Relaxed structures: amorphous SiO2/HfO2 with an oxide layer of 75% Rb and 25% La

Each slab has the added oxide between SiO2 below and HfO2 above. Learned potentials melted, quenched and relaxed it. DFT then relaxed only its middle, for up to 12 steps.

A slab (Hf24La2O102Rb6Si24), relaxed in r2SCAN:
158
Lattice="10.5 0 0 0 10.5 0 0 0 29" pbc="T T F"
O 3.696 0.195 5.016
O 1.957 2.213 5.053
O 0.95 10.071 5.102
O 6.264 9.827 5.216
O 7.103 7.134 5.389
O 8.821 9.131 5.399
Si 2.177 0.62 5.476
O 6.562 4.452 5.484
O 9.173 5.46 5.479
O 1.336 4.87 5.57
O 0.394 7.495 5.731
O 3.919 3.954 5.828
Si 7.304 8.705 5.844
Si 5.102 0.3 5.872
Si 2.313 3.588 5.92
Si 7.601 5.665 5.926
Si 10.387 9.056 5.887
O 5.554 1.892 5.992
Si 0.138 5.901 6.08
Si 5.445 3.518 6.286
O 2.238 0.575 7.084
O 10.259 9.547 7.429
O 4.855 10.169 7.356
O 2.057 3.175 7.467
O 7.612 5.646 7.548
O 6.982 8.707 7.457
O 0.058 5.784 7.695
O 5.776 3.847 7.876
Si 1.889 1.726 8.152
Si 5.565 8.991 8.222
O 4.657 7.613 8.261
O 0.335 1.472 8.548
Si 6.919 4.729 8.68
Si 10.296 10.442 8.758
Si 1.039 5.941 9.03
O 2.681 6.285 9.008
O 8.695 10.449 9.196
Si 4.312 6.548 9.421
O 2.817 1.619 9.476
O 7.945 3.765 9.464
O 5.703 5.567 9.509
O 1.11 4.453 9.621
O 6.136 9.436 9.661
O 0.054 6.856 9.989
O 0.498 9.907 10.137
Si 7.66 9.679 10.206
O 8.338 8.235 10.629
O 4.354 7.07 10.92
Si 8.628 3.92 10.955
Si 9.273 6.966 11.021
Si 2.957 1.772 11.102
O 8.411 5.544 11.073
Si 1.125 4.177 11.201
O 7.372 0.194 11.435
O 10.143 3.528 11.351
O 2.412 3.272 11.536
Si 0.493 0.018 11.66
O 1.836 0.868 11.843
O 4.363 1.552 11.77
O 7.82 2.845 11.879
O 9.727 0.935 12.09
Rb 5.189 4.207 12.101
O 1.296 5.494 12.095
Si 8.147 1.272 12.38
Si 4.454 7.642 12.448
O 3.11 8.594 12.46
O 9.734 7.062 12.563
O 0.604 9.397 12.802
O 5.686 8.608 12.86
Si 0.386 6.149 13.315
O 4.491 6.421 13.492
Si 1.916 8.733 13.526
La 5.204 0.385 13.75
O 7.568 1.105 13.85
O 1.365 7.28 13.981
O 10.43 5.029 14.304
O 2.423 9.648 14.747
Rb 1.609 1.965 14.784
La 6.096 7.457 15.097
O 4.462 1.844 15.426
Rb 2.571 5.31 15.51
O 5.15 9.459 15.61
Rb 9.95 9.157 15.657
Rb 8.606 4.356 16.106
O 7.966 7.392 16.343
O 4.339 7.056 16.504
Hf 3.341 8.889 16.554
O 1.597 7.906 16.661
Rb 7.181 0.258 17.403
Hf 4.204 1.979 17.394
O 2.921 3.414 17.374
O 3.144 0.198 17.541
O 6.521 5.541 18.047
O 9.874 5.896 18.064
O 9.86 0.609 18.216
O 5.96 2.652 18.201
Hf 8.076 7.198 18.315
O 9.799 8.335 18.271
O 2.639 5.779 18.401
O 6.112 8.114 18.374
Hf 4.553 6.531 18.501
Hf 1.235 7.356 18.529
O 3.292 8.362 18.589
O 8.544 3.455 19.256
O 3.322 1.949 19.425
Hf 2.73 3.882 19.354
Hf 6.551 4.136 19.414
Hf 9.88 1.96 19.604
O 0.737 3.515 19.567
O 4.615 4.635 19.639
Hf 2.799 10.335 19.602
Hf 9.88 5.041 19.814
O 1.206 8.947 19.803
Hf 9.781 9.645 19.794
O 7.991 8.637 19.967
O 4.739 10.286 20.119
O 8.056 5.922 20.197
O 0.971 0.837 20.331
O 0.932 6.193 20.317
Hf 5.966 8.705 20.29
O 8.427 0.808 20.363
O 4.779 7.108 20.416
O 2.882 4.747 21.939
O 6.384 4.746 21.936
O 9.88 4.745 21.938
O 2.875 9.996 21.939
O 6.379 9.996 21.939
O 9.878 9.996 21.94
O 2.883 2.023 22.139
O 6.385 2.025 22.136
O 9.883 2.024 22.137
O 2.882 7.275 22.133
O 6.381 7.274 22.131
O 9.882 7.274 22.133
Hf 1.131 0.912 22.425
Hf 4.635 0.914 22.424
Hf 8.132 0.911 22.425
Hf 1.132 6.163 22.421
Hf 4.631 6.162 22.419
Hf 8.132 6.162 22.418
Hf 2.883 3.498 23.526
Hf 6.385 3.501 23.523
Hf 9.882 3.498 23.525
Hf 2.881 8.749 23.524
Hf 6.38 8.746 23.523
Hf 9.88 8.748 23.523
O 4.636 2.354 23.95
O 8.133 2.355 23.95
O 1.133 4.793 23.894
O 4.635 4.794 23.893
O 8.132 4.797 23.896
O 1.131 7.603 23.946
O 4.632 7.602 23.947
O 8.129 7.603 23.943
O 1.129 10.043 23.898
O 4.629 10.045 23.895
O 8.13 10.045 23.9
O 1.132 2.352 23.953

A slab (Hf24La2O102Rb6Si24), relaxed in r2SCAN:
158
Lattice="10.5 0 0 0 10.5 0 0 0 30" pbc="T T F"
O 8.274 3.358 5.443
O 6.327 1.685 5.525
O 5.627 4.313 5.759
O 10.084 5.055 5.853
O 4.597 10.316 5.885
O 1.891 0.118 5.984
Si 6.782 3.162 6.015
O 0.167 2.249 6.158
Si 9.652 3.538 6.299
O 1.067 7.062 6.305
O 9.02 7.674 6.325
O 9.786 10.264 6.284
O 7.184 9.766 6.387
Si 5.993 0.391 6.452
O 3.271 8.268 6.524
O 3.303 5.57 6.6
Si 3.222 9.884 6.605
Si 0.534 0.724 6.687
Si 10.114 6.482 6.663
Si 8.67 9.215 6.815
Si 4.653 4.762 7.024
Si 2.508 6.942 7.017
O 6.888 3.154 7.643
O 4.352 3.371 7.861
O 9.363 3.619 7.882
O 5.704 0.952 7.976
O 5.41 5.811 7.99
O 3.261 10.345 8.157
O 0.81 0.624 8.316
O 9.987 6.098 8.255
Si 5.638 2.513 8.45
O 8.748 9.251 8.437
O 2.224 7.022 8.609
Si 9.175 4.836 8.921
O 6.569 7.898 8.935
Si 2.168 0.381 9.206
O 7.698 5.417 9.185
Si 6.348 6.304 9.19
O 2.5 4.52 9.54
Si 7.654 8.928 9.641
O 2.459 1.852 9.838
Si 2.166 6.083 9.919
O 5.84 2.749 10.004
O 6.95 10.279 10.222
O 9.602 4.251 10.368
O 2.085 9.843 10.427
Si 2.498 3.281 10.6
O 5.657 5.927 10.582
O 0.764 6.128 10.719
Rb 9.956 1.209 10.918
O 3.226 6.571 10.996
O 8.351 8.247 10.957
Si 5.333 2.769 11.538
Si 0.122 4.847 11.512
O 3.784 3.251 11.58
O 1.229 3.581 11.571
Si 6.765 0.175 11.846
O 5.457 1.227 12.046
Si 2.263 9.627 12.022
Si 5.989 5.639 12.134
O 6.117 3.992 12.329
O 7.987 0.915 12.45
O 7.283 6.486 12.533
Si 7.729 8.071 12.504
O 3.399 8.569 12.48
O 6.473 9.179 12.539
Si 3.368 6.912 12.569
O 0.765 9.318 12.634
O 2.47 0.473 12.926
O 10.111 5.181 12.953
O 4.788 6.259 13.028
O 2.291 6.406 13.6
O 8.67 8.281 13.759
Si 1.075 0.03 13.876
O 0.144 1.274 14.025
Rb 8.432 3.022 14.011
La 0.24 7.3 14.333
Rb 1.615 3.588 14.413
Rb 4.242 9.879 14.949
O 1.496 9.606 15.093
O 7.183 6.047 15.78
O 9.802 4.348 16.202
O 9.952 8.026 16.302
Rb 9.987 0.634 16.728
La 7.712 8.066 16.674
Rb 4.14 5.888 16.832
O 7.577 2.697 16.933
Hf 7.965 4.758 16.969
O 1.238 6.129 17.003
O 1.006 2.523 17.815
Hf 0.43 4.467 17.829
O 5.934 7.58 18.016
Hf 0.281 7.573 18.07
O 8.849 6.27 18.168
O 6.408 4.534 18.415
O 1.893 8.675 18.514
O 9.264 8.919 18.579
O 2.421 4.301 18.736
Hf 7.509 2.579 18.897
O 9.147 3.917 18.863
O 5.805 9.96 19.093
O 8.386 0.997 19.507
Hf 1.78 2.333 19.613
O 0.436 6.019 19.675
O 3.26 0.919 19.833
O 5.708 2.322 19.761
O 0.657 0.658 19.942
Hf 5.779 7.955 19.868
O 4.249 6.257 20.065
Hf 5.612 4.63 20.231
Hf 8.823 5.418 20.206
Hf 2.086 9.687 20.165
Hf 9.213 9.916 20.25
Hf 5.141 0.55 20.437
Hf 2.392 5.337 20.373
O 7.03 6.308 20.386
O 0.805 3.631 20.771
O 3.773 3.77 20.831
O 7.532 3.816 20.786
O 0.413 8.75 20.845
O 7.48 8.91 20.822
O 4.027 9.002 20.781
O 2.199 4.936 22.424
O 5.7 4.941 22.426
O 9.191 4.941 22.427
O 2.198 10.185 22.42
O 5.699 10.189 22.421
O 9.19 10.19 22.421
O 2.202 2.41 22.615
O 5.703 2.412 22.621
O 9.201 2.413 22.619
O 2.201 7.659 22.617
O 5.701 7.662 22.621
O 9.2 7.662 22.619
Hf 0.452 3.525 22.907
Hf 3.952 3.526 22.907
Hf 7.451 3.53 22.91
Hf 0.452 8.774 22.903
Hf 3.953 8.774 22.904
Hf 7.451 8.779 22.907
Hf 2.202 0.938 24.003
Hf 5.702 0.939 24.006
Hf 9.2 0.94 24.005
Hf 2.201 6.189 24.007
Hf 5.702 6.19 24.011
Hf 9.2 6.191 24.01
O 0.453 2.085 24.432
O 3.951 2.085 24.433
O 7.452 2.087 24.433
O 0.45 4.895 24.378
O 3.951 4.894 24.38
O 7.449 4.896 24.388
O 0.452 7.337 24.433
O 3.951 7.337 24.434
O 7.452 7.338 24.435
O 0.449 10.144 24.372
O 3.95 10.144 24.375
O 7.449 10.146 24.383

A slab (Hf24La2O102Rb6Si24), relaxed in r2SCAN:
158
Lattice="10.5 0 0 0 10.5 0 0 0 30" pbc="T T F"
O 10.432 10.447 5.309
O 2.629 0.649 5.409
O 0.204 5.222 5.407
O 7.85 9.579 5.432
O 2.8 4.302 5.526
O 0.784 2.546 5.587
O 5.471 4.987 5.638
O 8.093 5.905 5.598
O 6.049 7.687 5.791
O 9.876 7.841 5.76
O 5.212 10.276 5.806
Si 1.084 0.961 5.89
Si 1.238 4.073 5.988
Si 9.383 9.387 6.002
O 4.524 2.376 6.122
Si 6.55 6.152 6.105
Si 9.622 6.257 6.107
Si 4.257 4.004 6.221
Si 6.425 9.243 6.19
Si 4.026 0.804 6.278
O 1.032 0.646 7.478
O 1.184 4.244 7.6
O 9.28 9.691 7.607
O 6.723 6.075 7.699
O 9.85 6.064 7.726
O 3.598 0.367 7.811
O 4.113 4.438 7.779
O 6.734 9.429 7.792
Si 2.177 0.593 8.6
O 7.815 1.216 8.646
Si 0.467 5.274 8.62
Si 8.024 10.09 8.555
O 5.628 2.714 8.925
O 2.331 2.05 9.234
Si 4.77 4.05 9.197
Si 6.521 6.395 9.225
O 1.792 5.977 9.281
O 5.596 7.651 9.513
Si 6.924 2.057 9.721
O 7.954 6.702 9.844
O 1.66 10.119 9.754
O 5.766 5.119 9.861
O 7.926 9.49 10.043
O 10.047 5.209 10.059
O 3.691 3.841 10.374
O 7.83 3.162 10.459
Si 2.586 2.708 10.659
O 3.382 7.663 10.671
Si 2.067 6.682 10.755
O 0.927 7.859 10.766
O 6.559 1.011 10.927
Si 8.949 6.068 10.906
Si 4.933 7.834 10.984
Si 1.139 9.398 11.093
O 1.207 3.331 11.175
Si 6.88 9.955 11.208
O 5.389 9.365 11.359
O 10.171 9.778 11.71
O 3.14 1.694 11.81
O 8.085 5.195 11.989
O 9.247 7.276 12.004
Si 7.965 3.552 12.059
O 2.082 5.901 12.111
O 5.463 6.936 12.193
O 2.177 9.791 12.301
O 7.737 9.45 12.541
Si 0.572 2.981 12.627
O 9.494 3.229 12.57
Si 9.278 8.787 12.623
O 0.734 1.364 12.818
Si 2.272 0.813 12.917
O 6.901 2.981 13.043
Rb 4.272 4.308 13.021
O 1.347 3.62 13.865
La 7.005 6.962 13.943
Rb 3.221 7.879 13.897
Rb 8.739 1.109 14.201
Rb 0.254 5.917 14.204
O 9.604 8.574 14.198
O 2.794 0.958 14.392
Rb 5.436 1.184 14.751
O 5.799 5.445 14.904
O 5.868 8.568 15.11
La 1.739 2.622 15.933
O 9.82 2.894 16.094
O 8.722 6.613 16.165
O 3.908 3.477 16.326
O 3.724 6.636 16.335
O 8.918 10.155 16.385
Hf 9.653 8.376 16.499
Hf 5.06 5.012 16.63
O 3.401 9.704 16.622
Hf 4.96 8.493 16.813
O 1.135 7.926 17.046
O 6.997 1.589 17.07
O 6.924 4.447 17.3
Hf 8.401 2.955 17.354
O 1.258 4.779 17.591
O 1.466 0.905 17.68
O 5.98 6.846 17.794
Hf 2.471 6.325 17.887
Hf 7.961 6.113 18.003
O 8.208 8.287 17.988
Hf 2.086 9.453 18.027
O 5.875 9.779 17.97
Hf 7.729 10.452 17.981
O 9.044 1.554 18.74
O 8.966 4.345 18.736
O 4.093 5.354 18.688
O 3.594 8.021 18.722
Rb 4.547 1.799 18.82
O 10.237 9.552 18.773
O 9.732 6.63 19.074
Hf 0.387 1.093 19.341
Hf 0.296 4.812 19.365
Hf 5.108 6.84 19.645
O 1.673 6.315 19.801
O 1.214 2.927 19.867
Hf 9.087 8.344 19.885
O 1.876 10.179 19.935
O 7.271 6.766 20.025
O 7.75 9.927 20.044
O 5.337 5.405 21.304
O 5.45 8.28 21.26
O 0.145 8.198 21.436
O 0.228 1.054 21.501
O 0.299 4.816 21.482
O 5.62 1.296 21.638
O 2.886 4.799 21.64
O 2.808 8.261 21.581
O 2.826 1.143 21.726
Hf 1.986 3.007 21.868
O 8.081 4.5 21.93
Hf 1.779 6.462 21.886
Hf 6.812 9.956 21.874
Hf 1.697 9.957 21.95
Hf 7.022 6.326 22.057
O 8.057 8.352 22.101
O 8.131 0.867 22.526
Hf 6.933 2.805 23.016
Hf 4.296 8.234 22.995
Hf 9.66 4.685 23.114
Hf 4.415 4.935 23.149
Hf 4.348 1.048 23.248
Hf 9.893 1.348 23.247
Hf 9.718 8.027 23.152
O 3.572 3.012 23.318
O 0.656 3.011 23.393
O 5.644 6.764 23.431
O 5.591 9.771 23.444
O 0.466 6.437 23.456
O 3.152 6.552 23.484
O 8.525 6.377 23.575
O 0.064 9.922 23.6
O 3.041 9.894 23.557
O 6.104 4.29 23.935
O 8.743 2.957 23.956
O 5.873 1.738 24.255

A slab (Hf24La2O102Rb6Si24), relaxed in r2SCAN:
158
Lattice="10.5 0 0 0 10.5 0 0 0 29" pbc="T T F"
O 8.019 7.15 5.019
O 6.321 9.27 5.124
O 5.318 6.712 5.27
O 4.869 4.063 5.411
O 8.17 0.663 5.474
O 5.598 1.404 5.646
Si 6.573 7.713 5.596
O 0.346 6.641 5.666
O 3.066 2.214 5.824
Si 6.651 0.181 5.911
O 2.818 5.676 5.917
Si 4.449 5.534 6.011
O 0.367 1.914 6.062
Si 4.62 2.615 6.144
Si 9.285 6.987 6.057
O 8.524 3.012 6.243
Si 9.27 1.555 6.339
O 1.88 10.378 6.389
Si 1.857 1.486 6.621
Si 1.638 6.504 6.668
O 9.398 8.479 6.709
O 8.886 5.684 6.939
O 2.342 7.92 6.987
O 6.735 7.722 7.216
Si 8.494 4.187 7.356
O 6.513 10.289 7.509
O 4.791 5.529 7.606
Si 1.972 9.331 7.622
O 9.37 0.597 7.662
O 4.869 2.918 7.745
Si 9.541 9.507 7.965
O 7.057 4.287 8.056
O 1.124 5.967 8.134
O 2.27 1.735 8.209
Si 6.81 8.898 8.326
O 9.59 3.572 8.384
Si 5.484 4.293 8.401
O 0.569 9.319 8.459
O 3.149 9.835 8.614
O 8.344 9.038 8.953
Si 3.148 0.797 9.346
O 5.865 8.74 9.597
Si 1.23 5.887 9.713
O 5.039 4.431 9.949
O 2.365 4.751 9.855
O 4.673 0.569 10.008
Si 9.707 3.894 9.996
O 10.228 5.44 10.183
O 1.65 7.236 10.477
O 8.251 3.525 10.578
O 2.367 1.176 10.71
Si 5.051 9.615 10.745
Si 3.662 4.702 10.804
O 0.266 3.075 10.92
Rb 8.692 0.436 11.03
O 3.756 8.733 11.128
O 3.732 6.122 11.575
Si 2.793 7.521 11.67
O 3.381 3.458 11.774
O 6 9.739 12.039
Si 2.832 1.962 12.069
O 6.571 2.482 12.224
Si 7.898 3.439 12.201
Si 0.227 3.065 12.595
O 4.085 1.287 12.835
O 9.185 2.513 12.842
O 7.926 4.856 12.835
Rb 9.89 7 12.772
Rb 6.032 6.61 12.922
O 1.448 1.989 12.953
O 2.139 7.808 13.052
O 8.294 9.64 13.295
Si 5.489 2.026 13.396
O 0.526 4.362 13.456
Si 6.745 9.798 13.605
O 6.245 0.801 14.152
O 5.07 3.346 14.178
O 6.182 8.727 14.661
Rb 3.485 9.367 15.012
Rb 9.825 10.427 15.318
Rb 8.457 4.049 15.41
O 6.265 5.706 15.435
La 1.562 4.059 15.666
Hf 5 4.341 15.963
O 3.243 5.669 16.069
O 3.324 2.749 16.339
O 0.036 2.475 16.356
O 6.301 2.99 16.681
La 6.681 7.469 16.823
O 4.524 8.178 17.511
O 8.891 8.62 17.466
O 1.113 5.524 17.724
O 8.607 5.877 17.724
O 1.481 8.058 17.741
O 1.487 0.338 17.771
O 4.945 0.361 17.75
O 5.021 5.497 17.824
O 8.424 0.913 17.941
Hf 3.181 6.737 17.865
Hf 3.229 1.562 17.96
Hf 6.485 1.743 18.191
Hf 10.411 1.758 18.185
Hf 10.172 7.208 18.171
O 1.759 2.767 18.721
O 4.594 2.682 18.923
O 6.733 8.611 19.094
O 9.883 3.434 19.17
O 6.981 3.375 19.288
Hf 4.892 9.439 19.298
Hf 8.432 9.742 19.278
Hf 1.217 4.501 19.439
Hf 8.371 4.804 19.405
Hf 1.544 9.504 19.393
Hf 5.164 4.487 19.488
O 3.194 8.295 19.637
O 3.132 5.457 19.662
O 10.174 8.512 19.672
O 3.18 0.39 19.811
O 6.659 0.504 19.887
O 10.248 0.507 19.851
O 10.174 5.89 19.899
O 6.684 5.819 19.957
O 1.433 4.586 21.532
O 4.928 4.588 21.535
O 8.438 4.59 21.535
O 1.428 9.838 21.527
O 4.938 9.839 21.528
O 8.432 9.84 21.527
O 1.437 1.866 21.715
O 4.931 1.867 21.721
O 8.434 1.866 21.721
O 1.434 7.112 21.725
O 4.933 7.114 21.723
O 8.431 7.115 21.723
Hf 3.183 0.748 22.006
Hf 6.682 0.749 22.009
Hf 10.184 0.747 22.008
Hf 3.183 5.995 22.018
Hf 6.682 5.998 22.015
Hf 10.182 5.996 22.017
Hf 1.435 3.33 23.113
Hf 4.932 3.331 23.116
Hf 8.436 3.331 23.114
Hf 1.433 8.582 23.112
Hf 4.934 8.583 23.112
Hf 8.433 8.586 23.112
O 3.183 2.178 23.541
O 6.682 2.184 23.537
O 10.186 2.181 23.534
O 3.178 4.622 23.491
O 6.683 4.625 23.486
O 10.187 4.624 23.492
O 3.185 7.432 23.544
O 6.681 7.435 23.541
O 10.181 7.434 23.54
O 3.18 9.872 23.474
O 6.685 9.878 23.484
O 10.182 9.876 23.483

A slab (Hf24La2O102Rb6Si24), relaxed in r2SCAN:
158
Lattice="10.5 0 0 0 10.5 0 0 0 29" pbc="T T F"
O 1.223 1.496 5.09
O 0.797 4.043 5.083
O 8.543 4.627 5.059
O 10.306 6.548 5.081
O 5.775 4.204 5.32
O 3.434 2.932 5.375
O 0.224 9.252 5.419
Si 10.056 5 5.564
Si 1.808 2.898 5.699
Si 1.114 0.074 5.872
Si 7.151 4.893 5.883
O 6.842 6.506 5.915
O 2.092 7.518 5.911
O 2.669 10.062 5.925
Si 0.482 7.724 5.963
O 4.549 8.046 6.221
Si 4.738 3.371 6.277
Si 3.081 8.616 6.559
Si 5.918 7.465 6.852
O 5.706 2.26 7.048
O 0.391 0.531 7.24
O 10.038 4.964 7.195
O 1.788 3.089 7.337
O 7.397 4.171 7.33
O 6.677 8.809 7.334
O 8.363 1.619 7.425
O 4.088 4.281 7.474
O 0.072 7.45 7.539
Si 7.131 2.637 7.814
Si 9.507 0.617 8.047
O 5.611 6.534 8.145
O 2.691 8.867 8.124
Si 2.647 4.184 8.209
O 1.87 5.605 8.199
Si 0.286 5.98 8.219
O 8.942 9.605 8.152
Si 7.537 9.067 8.68
O 4.564 0.37 8.983
O 6.657 2.281 9.307
Si 3.604 9.594 9.32
O 7.635 7.65 9.464
O 9.914 0.975 9.554
Si 6.537 6.42 9.566
O 2.709 3.584 9.678
O 6.914 10.202 9.718
O 7.357 5.044 9.843
O 10.304 5.912 9.75
O 4.501 8.339 9.786
Si 5.839 0.971 9.856
Rb 0.206 8.835 10.303
O 3.222 5.984 10.531
O 2.746 9.982 10.618
O 8.881 2.918 10.732
Si 4.17 7.214 10.921
Si 9.952 1.741 10.97
Si 2.77 4.487 11.017
O 5.687 6.597 10.964
Si 7.928 4.189 11.127
O 5.383 1.523 11.3
O 1.013 1.918 11.429
Si 10.498 5.738 11.428
O 1.28 4.677 11.654
O 3.97 3.844 11.872
O 9.042 5.08 11.915
O 6.682 3.697 12.031
O 3.439 7.975 12.144
O 0.222 7.077 12.171
Si 3.014 9.594 12.238
O 9.666 0.798 12.309
Si 5.25 2.856 12.324
O 1.475 9.953 12.718
Si 0.811 0.964 12.82
O 4.143 10.266 13.074
Rb 7.039 9.252 13.187
O 4.998 2.591 13.842
O 1.344 1.735 14.081
Rb 8.69 3.039 14.368
Rb 2.882 4.248 14.634
Rb 0.642 7.79 14.812
O 6.968 1.032 14.885
La 4.581 0.534 15.312
O 9.852 0.686 15.351
O 2.385 9.764 15.912
Hf 1.216 0.844 16.098
O 6.225 9.387 16.052
Hf 8.113 0.13 16.183
O 9.039 8.739 16.236
O 2.837 2.096 16.371
Rb 6.035 3.355 16.804
O 3.718 4.572 17.352
O 8.26 1.761 17.524
O 0.842 7.528 17.634
O 4.15 7.782 17.578
O 0.595 2.095 17.708
O 8.148 4.664 17.695
O 0.642 4.642 17.761
O 0.713 10.104 17.839
O 4.291 10.346 17.8
Hf 5.838 8.867 17.921
Hf 2.307 3.428 18.01
Hf 9.667 8.649 18.104
Hf 2.478 8.751 18.067
O 7.78 9.807 18.14
Hf 9.516 3.349 18.269
O 6.578 7.129 18.613
La 4.341 5.95 19.131
O 6.016 1.853 19.23
Hf 0.797 6.058 19.331
O 9.432 7.064 19.31
Hf 7.74 0.844 19.445
O 2.63 1.93 19.365
Hf 7.78 5.737 19.373
Hf 0.746 0.81 19.497
Hf 4.353 0.834 19.521
O 2.382 7.277 19.524
O 9.497 1.947 19.778
O 2.323 4.581 19.789
O 2.483 9.921 19.821
O 9.574 4.575 19.908
O 6.176 4.664 19.913
O 5.907 9.821 19.87
O 9.664 9.88 19.865
O 0.772 0.525 21.54
O 4.278 0.521 21.535
O 7.783 0.521 21.535
O 0.781 5.777 21.549
O 4.288 5.776 21.54
O 7.782 5.774 21.544
O 4.282 3.248 21.726
O 7.781 3.246 21.735
O 0.779 3.251 21.738
O 0.777 8.496 21.741
O 4.278 8.496 21.734
O 7.782 8.493 21.736
Hf 2.533 4.367 22.024
Hf 6.032 4.365 22.023
Hf 9.529 4.366 22.03
Hf 2.528 9.613 22.023
Hf 6.03 9.61 22.017
Hf 9.528 9.613 22.024
Hf 0.778 1.778 23.124
Hf 4.28 1.778 23.116
Hf 7.779 1.774 23.121
Hf 0.779 7.029 23.134
Hf 4.281 7.027 23.127
Hf 7.78 7.026 23.131
O 2.528 0.486 23.491
O 6.031 0.482 23.486
O 9.526 0.483 23.497
O 2.533 2.926 23.546
O 6.027 2.924 23.547
O 2.538 5.735 23.499
O 6.031 5.732 23.5
O 9.529 5.734 23.506
O 9.527 2.925 23.554
O 2.529 8.178 23.554
O 6.029 8.176 23.55
O 9.527 8.177 23.558

A slab (Hf24La2O102Rb6Si24), relaxed in r2SCAN:
158
Lattice="10.5 0 0 0 10.5 0 0 0 30" pbc="T T F"
O 5.078 5.465 5.522
O 4.267 8.167 5.469
O 4.216 2.88 5.597
O 3.462 0.288 5.712
O 9.48 2.924 5.909
O 1.594 2.156 5.991
O 6.843 3.628 5.961
Si 5.203 6.975 6.148
O 1.657 8.867 6.108
Si 5.261 3.991 6.222
Si 3.259 9.254 6.219
O 10.28 0.239 6.344
Si 3.172 1.799 6.268
O 6.788 7.422 6.25
O 8.656 5.58 6.432
Si 0.085 1.847 6.54
Si 8.335 3.964 6.536
O 9.494 8.159 6.48
Si 0.212 9.227 6.831
Si 8.275 7.118 6.912
O 4.516 6.729 7.588
O 4.916 3.97 7.835
O 3.715 9.208 7.79
Rb 7.122 10.234 7.758
O 3.427 1.845 7.879
O 0.013 2.103 8.142
O 8.313 3.641 8.117
O 0.502 9.185 8.45
O 8.092 7.309 8.532
Si 3.869 7.798 8.587
Si 4.4 2.756 8.808
Si 9.313 2.744 9.01
O 1.701 4.617 8.973
O 2.362 7.375 9.015
O 5.733 1.923 9.203
O 8.205 1.576 9.59
Si 1.538 6.107 9.65
O 0.008 6.627 9.729
O 4.875 7.982 9.831
Si 9.009 7.131 9.863
O 3.783 3.464 10.082
O 9.768 3.497 10.286
Rb 0.879 0.312 10.414
Si 6.885 2.164 10.36
Si 2.242 3.927 10.456
O 6.762 3.739 10.722
O 8.159 6.025 10.65
O 8.857 8.493 10.772
O 2.115 5.517 11.096
O 1.722 2.784 11.38
Si 7.064 5.147 11.389
Si 5.172 7.583 11.363
O 5.697 6.05 11.545
O 6.669 1.38 11.78
O 6.367 8.584 11.835
Si 7.957 8.698 12.1
O 3.822 7.91 12.194
Rb 10.401 4.019 12.711
O 8.306 10.111 12.781
O 7.756 4.948 12.867
Si 7.426 0.953 13.177
O 8.356 7.607 13.235
Si 3.369 8.209 13.724
O 8.38 1.963 13.906
Si 8.086 6.156 13.905
O 1.815 8.168 14.108
O 3.883 9.736 14.051
O 6.277 0.369 14.276
O 4.18 7.086 14.581
O 6.665 6.229 14.685
Rb 0.399 1.133 14.814
O 4.135 1.808 14.752
Si 4.765 0.307 14.862
O 9.342 5.932 14.861
O 4.675 4.467 15.201
Si 5.168 6.042 15.281
Si 3.836 3.118 15.683
O 2.231 3.396 15.682
La 0.48 7.457 15.806
Rb 7.483 3.527 15.85
Rb 7.238 8.721 16.131
O 4.762 10.241 16.429
O 2.166 6.096 16.685
O 5.441 6.536 16.784
Hf 1.26 4.4 17.117
O 4.319 2.697 17.161
O 10.189 3.019 17.215
O 10.048 9.394 17.234
O 10.213 5.785 17.454
Hf 4.25 9.927 18.318
La 4.122 6.281 18.47
O 8.078 0.996 18.739
O 2.491 4.213 18.734
O 2.882 8.399 18.696
O 2.824 0.896 18.811
Hf 9.269 2.724 18.898
O 7.998 4.442 18.858
O 5.254 4.31 18.968
O 8.508 7.903 19.031
Hf 9.442 9.871 18.969
O 5.654 8.711 19.106
O 5.339 0.893 19.181
Hf 4.184 2.643 19.165
Hf 9.373 5.992 19.192
O 10.496 1.252 19.556
O 10.385 4.128 19.88
O 0.616 6.509 20.088
O 0.498 9.442 20.213
Hf 1.702 0.79 20.433
Hf 6.634 4.502 20.424
O 5.74 6.329 20.416
Hf 6.963 7.896 20.402
Hf 1.922 8.051 20.425
Hf 6.886 1.137 20.466
Hf 1.651 4.663 20.527
O 2.666 2.716 20.849
O 5.575 2.726 20.806
O 8.15 2.692 20.879
O 2.949 6.232 20.921
O 7.908 9.8 20.869
O 8.2 6.158 20.961
O 2.987 9.758 21.004
O 1.71 0.985 22.585
O 6.959 0.982 22.585
O 1.709 4.483 22.587
O 6.957 4.484 22.587
O 1.709 7.984 22.584
O 6.96 7.98 22.584
O 4.237 0.984 22.786
O 9.489 0.981 22.785
O 4.237 4.487 22.785
O 9.487 4.478 22.786
O 4.238 7.984 22.783
O 9.488 7.981 22.782
Hf 3.127 2.735 23.069
Hf 8.376 2.73 23.071
Hf 3.126 6.236 23.07
Hf 8.377 6.231 23.069
Hf 3.127 9.733 23.07
Hf 8.378 9.732 23.069
Hf 0.465 0.979 24.172
Hf 5.712 0.982 24.172
Hf 0.463 4.479 24.172
Hf 5.712 4.484 24.173
Hf 0.462 7.98 24.171
Hf 5.715 7.982 24.171
O 1.761 2.731 24.543
O 7.007 2.732 24.541
O 1.761 6.234 24.543
O 7.011 6.235 24.544
O 1.761 9.732 24.543
O 7.01 9.735 24.541
O 4.567 2.736 24.598
O 9.819 2.729 24.597
O 4.57 6.236 24.596
O 9.82 6.23 24.594
O 4.569 9.732 24.596
O 9.819 9.73 24.596
